Relaxed structures: Fm-3m Al(111) on R-3c Ti2O3(0001)

13 cells of Al(111) on 4 of Ti2O3(0001), with [13-4] along [1-210]; the film is strained by +0.4% and +0.4% in the plane and −0.1% along its normal. The learned potential PET-MAD placed the film on the substrate, for up to three pairs of terminations. DFT then relaxed up to 6 Å on each side of the interface, with the rest of the substrate held and the rest of the film rigid, and the same atoms of each slab alone.

The interface (Al78O72Ti48), relaxed in r2SCAN+rVV10:
198
Lattice="10.1801 0 0 -5.09 8.8162 0 0 0 40.32" pbc="T T F"
Ti 2.548 1.467 6.922
Ti 7.638 1.467 6.922
Ti 0.003 5.875 6.922
Ti 5.093 5.875 6.922
O -0.802 1.516 7.421
O 4.287 1.516 7.421
O 1.632 2.947 7.413
O 6.723 2.947 7.413
O -0.827 4.346 7.416
O 4.263 4.346 7.416
O -3.348 5.924 7.421
O 1.743 5.924 7.421
O -0.913 7.355 7.413
O 4.178 7.355 7.413
O -3.372 8.754 7.416
O 1.718 8.754 7.416
Ti 2.546 4.401 8.458
Ti 7.636 4.401 8.458
Ti 0.001 8.809 8.458
Ti 5.091 8.809 8.458
Ti 0.002 2.942 8.599
Ti 5.091 2.942 8.599
Ti -2.544 7.35 8.599
Ti 2.547 7.35 8.599
O 0.798 1.437 9.69
O 5.888 1.437 9.69
O -1.696 2.998 9.695
O 3.394 2.998 9.695
O 0.9 4.373 9.698
O 5.99 4.373 9.698
O -1.747 5.846 9.69
O 3.343 5.846 9.69
O -4.241 7.406 9.695
O 0.849 7.406 9.695
O -1.645 8.782 9.698
O 3.445 8.782 9.698
Ti 2.545 1.466 10.714
Ti 7.635 1.466 10.714
Ti 0 5.875 10.714
Ti 5.09 5.875 10.714
Ti 2.545 4.406 10.985
Ti 7.635 4.406 10.985
Ti 0 8.814 10.985
Ti 5.09 8.814 10.985
O 1.744 0.083 12.002
O 6.834 0.083 12.002
O 4.146 1.469 12.002
O 9.236 1.469 12.002
O 1.744 2.856 12.002
O 6.834 2.856 12.002
O -0.801 4.491 12.002
O 4.289 4.491 12.002
O 1.601 5.878 12.002
O 6.691 5.878 12.002
O -0.801 7.264 12.002
O 4.289 7.264 12.002
Ti 0 2.939 12.995
Ti 5.09 2.939 12.995
Ti -2.545 7.347 12.995
Ti 2.545 7.347 12.995
Ti 2.545 1.469 13.305
Ti 7.635 1.469 13.305
Ti 0 5.878 13.305
Ti 5.09 5.878 13.305
O 0.801 1.552 14.297
O 5.891 1.552 14.297
O -1.601 2.939 14.297
O 3.489 2.939 14.297
O 0.801 4.326 14.297
O 5.891 4.326 14.297
O -1.744 5.96 14.297
O 3.346 5.96 14.297
O -4.146 7.347 14.297
O 0.944 7.347 14.297
O -1.744 8.734 14.297
O 3.346 8.734 14.297
Ti 0.002 0.004 15.278
Ti 5.089 0.001 15.275
Ti 2.542 4.41 15.278
Ti 7.634 4.407 15.279
Ti -0.001 2.937 15.598
Ti 5.091 2.941 15.603
Ti -2.55 7.348 15.602
Ti 2.544 7.343 15.603
O 1.616 0.026 16.585
O 6.706 0.031 16.572
O 4.247 1.383 16.57
O 9.331 1.383 16.566
O 1.77 2.988 16.569
O 6.851 2.992 16.583
O -0.925 4.444 16.573
O 4.161 4.437 16.574
O 1.709 5.794 16.581
O 6.795 5.791 16.57
O -0.779 7.398 16.571
O 4.31 7.4 16.571
Ti 5.088 5.883 17.645
Ti 2.544 1.484 17.656
Ti 7.642 1.464 17.654
Ti -0.013 5.874 17.656
Ti 5.088 0.001 17.846
Ti 10.159 0.009 17.856
Ti -2.532 4.419 17.853
Ti 2.545 4.389 17.857
O 8.422 0.006 18.802
O 3.366 0.063 18.8
O 0.9 1.477 18.795
O 5.998 1.462 18.8
O 3.418 2.886 18.805
O 8.458 2.883 18.795
O 0.817 4.456 18.799
O 5.918 4.485 18.802
O -1.67 5.925 18.801
O 3.463 5.858 18.806
O 0.804 7.293 18.8
O 5.881 7.294 18.799
Ti -0.003 2.94 19.582
Ti 5.153 2.947 19.569
Ti 2.519 7.293 19.569
Ti -2.58 7.396 19.569
Al 2.356 0.625 21.925
Al 7.014 2.063 21.914
Al 6.246 4.712 21.882
Al 3.516 5.453 21.882
Al 0.84 6.121 21.916
Al 5.528 7.451 21.864
Al -0.389 1.364 21.963
Al 1.563 3.381 21.965
Al -1.157 4.063 21.96
Al 0.005 8.813 21.951
Al 4.232 2.692 22.066
Al -1.891 6.719 22.059
Al 2.775 8.213 22.066
Al 0.412 4.515 24.248
Al 5.096 5.878 24.216
Al 6.648 0.483 24.28
Al 3.905 1.095 24.272
Al 1.181 1.793 24.256
Al 8.612 2.49 24.258
Al 5.865 3.171 24.259
Al 3.124 3.854 24.278
Al -2.352 5.176 24.267
Al 2.369 6.557 24.261
Al -0.35 7.231 24.281
Al -3.126 7.891 24.262
Al 4.34 8.586 24.263
Al 0.786 0.217 26.538
Al 8.225 0.895 26.538
Al 5.484 1.573 26.538
Al 2.744 2.251 26.538
Al 0.003 2.929 26.538
Al 7.442 3.608 26.538
Al 4.701 4.286 26.538
Al 1.961 4.964 26.538
Al -0.78 5.642 26.538
Al -3.521 6.32 26.538
Al 3.918 6.999 26.538
Al 1.177 7.677 26.538
Al -1.563 8.355 26.538
Al 2.352 0.669 28.832
Al -0.389 1.347 28.832
Al 7.051 2.025 28.832
Al 4.31 2.704 28.832
Al 1.569 3.382 28.832
Al -1.172 4.06 28.832
Al 6.267 4.738 28.832
Al 3.527 5.416 28.832
Al 0.786 6.094 28.832
Al -1.955 6.773 28.832
Al 5.484 7.451 28.832
Al 2.744 8.129 28.832
Al 0.003 8.807 28.832
Al 6.662 0.447 31.122
Al 3.922 1.126 31.122
Al 1.181 1.804 31.122
Al 8.62 2.482 31.122
Al 5.879 3.16 31.122
Al 3.139 3.838 31.122
Al 0.398 4.516 31.122
Al -2.343 5.195 31.122
Al 5.096 5.873 31.122
Al 2.355 6.551 31.122
Al -0.385 7.229 31.122
Al -3.126 7.907 31.122
Al 4.313 8.585 31.122
Al 0.787 0.228 33.435
Al 8.226 0.906 33.435
Al 5.486 1.584 33.435
Al 2.745 2.262 33.435
Al 0.004 2.94 33.435
Al 7.443 3.618 33.435
Al 4.702 4.296 33.435
Al 1.962 4.975 33.435
Al -0.779 5.653 33.435
Al -3.52 6.331 33.435
Al 3.92 7.009 33.435
Al 1.179 7.687 33.435
Al -1.562 8.366 33.435

The strained slab of Fm-3m Al(111) alone (Al78), relaxed in r2SCAN+rVV10:
78
Lattice="10.1801 0 0 -5.09 8.8162 0 0 0 25.6" pbc="T T F"
Al 5.103 0 7.058
Al 2.362 0.678 7.058
Al -0.379 1.356 7.058
Al 7.061 2.035 7.058
Al 4.32 2.713 7.058
Al 1.579 3.391 7.058
Al -1.162 4.069 7.058
Al 6.278 4.747 7.058
Al 3.537 5.426 7.058
Al 0.796 6.104 7.058
Al -1.945 6.782 7.058
Al 5.495 7.46 7.058
Al 2.754 8.138 7.058
Al 6.663 0.441 9.382
Al 3.922 1.119 9.382
Al 1.182 1.798 9.382
Al 8.621 2.476 9.382
Al 5.88 3.154 9.382
Al 3.139 3.832 9.382
Al 0.398 4.51 9.382
Al -2.342 5.189 9.382
Al 5.097 5.867 9.382
Al 2.356 6.545 9.382
Al -0.385 7.223 9.382
Al -3.125 7.901 9.382
Al 4.314 8.579 9.382
Al 0.789 0.225 11.652
Al 8.228 0.903 11.652
Al 5.487 1.581 11.652
Al 2.747 2.259 11.652
Al 0.006 2.937 11.652
Al 7.445 3.616 11.652
Al 4.704 4.294 11.652
Al 1.964 4.972 11.652
Al -0.777 5.65 11.652
Al -3.518 6.328 11.652
Al 3.921 7.006 11.652
Al 1.181 7.685 11.652
Al -1.56 8.363 11.652
Al 2.355 0.677 13.946
Al -0.386 1.355 13.946
Al 7.054 2.033 13.946
Al 4.313 2.711 13.946
Al 1.572 3.39 13.946
Al -1.169 4.068 13.946
Al 6.271 4.746 13.946
Al 3.53 5.424 13.946
Al 0.789 6.102 13.946
Al -1.952 6.78 13.946
Al 5.487 7.459 13.946
Al 2.747 8.137 13.946
Al 0.006 8.815 13.946
Al 6.665 0.455 16.236
Al 3.925 1.133 16.236
Al 1.184 1.812 16.236
Al 8.623 2.49 16.236
Al 5.882 3.168 16.236
Al 3.142 3.846 16.236
Al 0.401 4.524 16.236
Al -2.34 5.203 16.236
Al 5.099 5.881 16.236
Al 2.358 6.559 16.236
Al -0.382 7.237 16.236
Al -3.123 7.915 16.236
Al 4.316 8.593 16.236
Al 0.79 0.235 18.549
Al 8.23 0.914 18.549
Al 5.489 1.592 18.549
Al 2.748 2.27 18.549
Al 0.007 2.948 18.549
Al 7.446 3.626 18.549
Al 4.706 4.304 18.549
Al 1.965 4.983 18.549
Al -0.776 5.661 18.549
Al -3.517 6.339 18.549
Al 3.923 7.017 18.549
Al 1.182 7.695 18.549
Al -1.559 8.373 18.549
